Relaxed surfaces of IY4Te4 (I4/m)

Miller indices refer to the conventional cell with roughly a = 9.7 Å, c = 6.2 Å. A slab's termination, or an adsorbate's site, needn't be the most stable one. Unless it was free, the lattice is the bulk crystal's, which may come from another functional.

A (001) slab (4 I, 16 Te and 16 Y atoms), relaxed in r2SCAN:
36
Lattice="9.7269 0 0 0 9.7269 0 0 0 24.4229" pbc="T T F"
I 0 0 7.284
Te 3.759 1.955 7.372
Te 7.772 3.759 7.372
Te 1.955 5.968 7.372
Te 5.968 7.772 7.372
Y 6.565 0.979 7.936
Y 0.979 3.162 7.936
Y 8.748 6.565 7.936
Y 3.162 8.748 7.936
Y 3.946 1.733 10.488
Y 7.994 3.946 10.488
I 4.863 4.863 10.478
Y 1.733 5.781 10.488
Y 5.781 7.994 10.488
Te 6.978 1.027 10.849
Te 1.027 2.749 10.849
Te 8.7 6.978 10.849
Te 2.749 8.7 10.849
Te 3.836 2.115 13.574
Te 7.612 3.836 13.574
Te 2.115 5.891 13.574
Te 5.891 7.612 13.574
I 0 0 13.945
Y 6.596 0.917 13.935
Y 0.917 3.131 13.935
Y 8.81 6.596 13.935
Y 3.131 8.81 13.935
Y 3.885 1.701 16.487
Y 8.026 3.885 16.487
Y 1.701 5.842 16.487
Y 5.842 8.026 16.487
Te 6.819 1.105 17.051
Te 1.105 2.908 17.051
I 4.863 4.863 17.139
Te 8.622 6.819 17.051
Te 2.908 8.622 17.051

A (110) slab (4 I, 16 Te and 16 Y atoms), relaxed in r2SCAN:
36
Lattice="7.5203 0 0 2.6015 11.1251 0 0 0 29.056" pbc="T T F"
I 0.104 0.057 7.679
Te 1.296 3.95 8.805
Te 6.404 9.431 8.847
Y 2.448 1.095 9.313
Y 7.75 6.737 9.477
Te 2.818 7.849 10.219
Te 5.078 2.291 10.26
Y 8.816 10.531 10.385
Y 3.545 4.918 10.643
Y 7.672 3.425 11.63
Y 5.278 8.954 11.666
Te 1.136 0.502 11.949
Te 6.14 6.037 11.939
Y 8.786 7.199 12.883
Y 3.71 1.639 13.03
Te 7.708 10.057 13.223
Te 2.548 4.447 13.363
I 6.29 2.778 14.533
I 3.831 8.347 14.523
Te 7.574 6.678 15.693
Te 2.413 1.068 15.833
Y 6.412 9.486 16.026
Y 1.336 3.926 16.173
Te 3.982 5.088 17.117
Te 8.986 10.623 17.107
Y 4.844 2.171 17.39
Y 2.449 7.7 17.426
Y 6.577 6.207 18.413
Y 1.306 0.594 18.671
Te 7.303 3.276 18.837
Te 5.044 8.834 18.796
Y 2.371 4.388 19.579
Y 7.673 10.03 19.743
Te 3.717 1.694 20.209
Te 8.825 7.175 20.251
I 10.018 11.068 21.377

A (100) slab (3 I, 12 Te and 12 Y atoms), relaxed in r2SCAN:
27
Lattice="6.082 0 0 0 9.7269 0 0 0 29.1652" pbc="T T F"
Te 0 5.789 7.534
Y 3.041 5.493 8.2
Te 3.041 2.588 8.653
Y 0 3.146 9.105
I 0 0.027 9.712
Y 0 6.577 10.555
Te 3.041 7.057 10.672
Y 3.041 3.984 11.435
Te 0 3.973 12.027
Te 3.041 1.026 12.583
Y 0 1.023 12.671
Te 0 7.767 13.543
Y 3.041 7.879 13.584
I 3.041 4.863 14.583
Y 3.041 1.848 15.581
Te 0 1.96 15.622
Y 0 8.704 16.494
Te 3.041 8.701 16.582
Te 0 5.754 17.138
Y 3.041 5.743 17.73
Te 3.041 2.67 18.493
Y 0 3.15 18.61
I 0 9.7 19.453
Y 0 6.581 20.06
Te 3.041 7.139 20.512
Y 3.041 4.234 20.965
Te 0 3.938 21.631

A (310) slab (4 I, 16 Te and 16 Y atoms), relaxed in r2SCAN:
36
Lattice="6.082 0 0 3.041 15.3797 0 0 0 24.8116" pbc="T T F"
Te 6.082 9.234 7.435
Te 3.041 12.356 7.384
Te 6.082 15.327 7.516
Te 6.082 2.984 7.682
I 3.041 6.117 7.673
Y 3.041 9.411 8.01
Y 3.041 2.94 8.064
Y 6.082 12.251 8.073
Y 3.041 15.306 8.056
Y 6.082 9.355 10.489
Y 3.041 12.128 10.548
Y 6.082 3.181 10.807
Y 3.041 6.104 10.805
Te 6.082 6.216 10.81
Te 3.041 2.967 10.98
Te 3.041 9.157 11.019
Te 6.082 12.415 11.032
I 3.041 15.351 11.042
Te 3.041 0.07 13.793
Te 3.041 6.261 13.832
I 6.082 9.256 13.77
Te 3.041 12.193 13.78
Te 6.082 3.012 14.002
Y 3.041 3.124 14.007
Y 6.082 6.047 14.005
Y 6.082 12.479 14.263
Y 3.041 15.252 14.323
Y 3.041 6.288 16.748
Y 3.041 12.357 16.739
Y 6.082 9.302 16.756
Y 6.082 15.196 16.801
I 3.041 3.111 17.139
Te 6.082 6.244 17.13
Te 3.041 9.28 17.296
Te 6.082 12.251 17.428
Te 3.041 15.374 17.377

A (110) slab (2 I, 8 Te and 8 Y atoms), relaxed in r2SCAN with the first 7 atoms held:
18
Lattice="6.082 0 0 3.041 6.878 0 0 0 27.7808" pbc="T T F"
Y 3.041 1.498 11.679
Te 6.082 1.275 11.851
Y 6.082 4.029 13.03
Te 3.041 4.201 13.253
I 3.041 0 14.528
Te 6.082 2.677 15.803
Y 3.041 2.849 16.026
I 6.082 0.083 7.684
Te 3.041 2.785 8.89
Y 6.082 2.689 9.234
Te 6.082 5.55 10.294
Y 3.041 5.445 10.399
Te 3.041 5.682 17.119
Y 6.082 5.285 17.454
Y 6.082 1.608 18.507
Te 3.041 1.165 18.794
Y 3.041 3.956 19.59
Te 6.082 4.09 20.317

A (130) slab (4 I, 16 Te and 16 Y atoms), relaxed in r2SCAN with the first 17 atoms held:
36
Lattice="6.082 0 0 3.041 15.3797 0 0 0 29.0804" pbc="T T F"
Y 3.041 4.274 11.927
Te 6.082 4.328 12.203
Te 6.082 8.489 12.716
Y 3.041 8.765 12.662
Y 3.041 12.766 13.343
Te 6.082 13.042 13.288
Te 3.041 1.824 13.802
Y 6.082 1.878 14.078
I 3.041 6.152 14.54
Y 6.082 10.425 15.003
Te 3.041 10.48 15.279
Y 6.082 14.917 15.738
Te 3.041 14.641 15.792
Y 3.041 3.538 16.419
Te 6.082 3.814 16.364
Te 6.082 7.976 16.878
Y 3.041 8.03 17.154
Te 6.082 4.827 7.592
Y 3.041 4.76 8.254
I 6.082 9.258 8.486
Te 3.041 2.145 9.614
Y 6.082 2.664 9.762
Y 6.082 6.613 10.164
Te 3.041 6.926 10.212
Te 3.041 11.169 10.745
Y 6.082 10.937 11.043
I 6.082 0.011 11.5
I 6.082 12.282 17.577
Y 6.082 1.257 17.873
Te 3.041 1.156 18.399
Te 3.041 5.316 18.925
Y 6.082 5.885 18.879
Y 6.082 9.593 19.347
Te 3.041 10.188 19.463
Y 3.041 7.566 20.8
Te 6.082 7.45 21.558
